Relaxed structures: Sc5N4

In Sc5N4, every Sc atom was replaced by Ga or In. Each began in the structure of Sc5N4, and the atoms and the lattice relaxed within its symmetry.

Sc5N4 (R-3m), relaxed in r2SCAN+D3(BJ) (our DFT code):
{"group": "R-3m", "cell": {"a": 3.19, "c": 39.074}, "sites": [["N", "6c", 0, 0, 0.1009], ["N", "6c", 0, 0, 0.2999], ["Sc", "3a", 0, 0, 0], ["Sc", "6c", 0, 0, 0.2042], ["Sc", "6c", 0, 0, 0.3977]]}

Sc5N4 (R-3m), relaxed in rVV10 (our DFT code):
{"group": "R-3m", "cell": {"a": 3.225, "c": 39.422}, "sites": [["N", "6c", 0, 0, 0.1012], ["N", "6c", 0, 0, 0.2997], ["Sc", "3a", 0, 0, 0], ["Sc", "6c", 0, 0, 0.204], ["Sc", "6c", 0, 0, 0.3978]]}

Sc5N4 (R-3m), relaxed in vdW-DF3-opt1 (Quantum ESPRESSO):
{"group": "R-3m", "cell": {"a": 3.186, "c": 38.967}, "sites": [["N", "6c", 0, 0, 0.101], ["N", "6c", 0, 0, 0.2998], ["Sc", "3a", 0, 0, 0], ["Sc", "6c", 0, 0, 0.2042], ["Sc", "6c", 0, 0, 0.3977]]}

Sc5N4 (R-3m), relaxed in HSE06+D3(BJ) (our DFT code):
{"group": "R-3m", "cell": {"a": 3.159, "c": 38.617}, "sites": [["N", "6c", 0, 0, 0.1012], ["N", "6c", 0, 0, 0.2998], ["Sc", "3a", 0, 0, 0], ["Sc", "6c", 0, 0, 0.2038], ["Sc", "6c", 0, 0, 0.3978]]}

Ga5N4 (R-3m), unstable to distortion according to a learned potential, relaxed in rVV10 (our DFT code):
{"group": "R-3m", "cell": {"a": 3.075, "c": 36.812}, "sites": [["Ga", "3a", 0, 0, 0], ["Ga", "6c", 0, 0, 0.1979], ["Ga", "6c", 0, 0, 0.4007], ["N", "6c", 0, 0, 0.1016], ["N", "6c", 0, 0, 0.2995]]}

Ga5N4 (R-3m), unstable to distortion according to a learned potential, relaxed in vdW-DF3-opt1 (Quantum ESPRESSO):
{"group": "R-3m", "cell": {"a": 3.018, "c": 36.118}, "sites": [["Ga", "3a", 0, 0, 0], ["Ga", "6c", 0, 0, 0.1973], ["Ga", "6c", 0, 0, 0.4009], ["N", "6c", 0, 0, 0.1019], ["N", "6c", 0, 0, 0.2994]]}

Ga5N4 (R-3m), unstable to distortion according to a learned potential, relaxed in HSE06+D3(BJ) (our DFT code):
{"group": "R-3m", "cell": {"a": 2.967, "c": 35.537}, "sites": [["Ga", "3a", 0, 0, 0], ["Ga", "6c", 0, 0, 0.197], ["Ga", "6c", 0, 0, 0.4011], ["N", "6c", 0, 0, 0.102], ["N", "6c", 0, 0, 0.2994]]}

In5N4 (R-3m), unstable to distortion according to a learned potential, relaxed in rVV10 (our DFT code):
{"group": "R-3m", "cell": {"a": 3.389, "c": 40.757}, "sites": [["In", "3a", 0, 0, 0], ["In", "6c", 0, 0, 0.1987], ["In", "6c", 0, 0, 0.4002], ["N", "6c", 0, 0, 0.1007], ["N", "6c", 0, 0, 0.2997]]}

In5N4 (R-3m), unstable to distortion according to a learned potential, relaxed in vdW-DF3-opt1 (Quantum ESPRESSO):
{"group": "R-3m", "cell": {"a": 3.323, "c": 39.943}, "sites": [["In", "3a", 0, 0, 0], ["In", "6c", 0, 0, 0.1983], ["In", "6c", 0, 0, 0.4004], ["N", "6c", 0, 0, 0.1009], ["N", "6c", 0, 0, 0.2997]]}

In5N4 (R-3m), unstable to distortion according to a learned potential, relaxed in HSE06+D3(BJ) (our DFT code):
{"group": "R-3m", "cell": {"a": 3.273, "c": 39.359}, "sites": [["In", "3a", 0, 0, 0], ["In", "6c", 0, 0, 0.1979], ["In", "6c", 0, 0, 0.4005], ["N", "6c", 0, 0, 0.1012], ["N", "6c", 0, 0, 0.2997]]}

In5N4 (R-3m), held on the lattice of Sc5N4, relaxed in r2SCAN+D3(BJ) (our DFT code):
{"group": "R-3m", "cell": {"a": 3.19, "c": 39.074}, "sites": [["In", "3a", 0, 0, 0], ["In", "6c", 0, 0, 0.1969], ["In", "6c", 0, 0, 0.4011], ["N", "6c", 0, 0, 0.1018], ["N", "6c", 0, 0, 0.2994]]}

In5N4 (R-3m), held on the lattice of Sc5N4, relaxed in rVV10 (our DFT code):
{"group": "R-3m", "cell": {"a": 3.225, "c": 39.423}, "sites": [["In", "3a", 0, 0, 0], ["In", "6c", 0, 0, 0.1967], ["In", "6c", 0, 0, 0.4012], ["N", "6c", 0, 0, 0.102], ["N", "6c", 0, 0, 0.2994]]}

In5N4 (R-3m), held on the lattice of Sc5N4, relaxed in vdW-DF3-opt1 (Quantum ESPRESSO):
{"group": "R-3m", "cell": {"a": 3.186, "c": 38.967}, "sites": [["In", "3a", 0, 0, 0], ["In", "6c", 0, 0, 0.1967], ["In", "6c", 0, 0, 0.4011], ["N", "6c", 0, 0, 0.102], ["N", "6c", 0, 0, 0.2994]]}

In5N4 (R-3m), held on the lattice of Sc5N4, relaxed in HSE06+D3(BJ) (our DFT code):
{"group": "R-3m", "cell": {"a": 3.159, "c": 38.621}, "sites": [["In", "3a", 0, 0, 0], ["In", "6c", 0, 0, 0.1967], ["In", "6c", 0, 0, 0.4012], ["N", "6c", 0, 0, 0.102], ["N", "6c", 0, 0, 0.2994]]}
